Relaxed crystal structures

AlP (F-43m), no spin, relaxed in r2SCAN:
{"group": "F-43m", "cell": {"a": 5.48}, "sites": [["Al", "4a", 0, 0, 0], ["P", "4c", 0.25, 0.25, 0.25]]}

HfAl4C4 (P-3m1), relaxed in LDA:
{"group": "P-3m1", "cell": {"a": 3.295, "c": 21.699}, "sites": [["Hf", "2d", "1/3", "2/3", 0.0603], ["Al", "2c", 0, 0, 0.1636], ["Al", "2c", 0, 0, 0.3508], ["Al", "2d", "1/3", "2/3", 0.5455], ["Al", "2d", "1/3", "2/3", 0.7333], ["C", "1a", 0, 0, 0], ["C", "1b", 0, 0, 0.5], ["C", "2c", 0, 0, 0.2522], ["C", "2d", "1/3", "2/3", 0.6333], ["C", "2d", "1/3", "2/3", 0.8776]]}
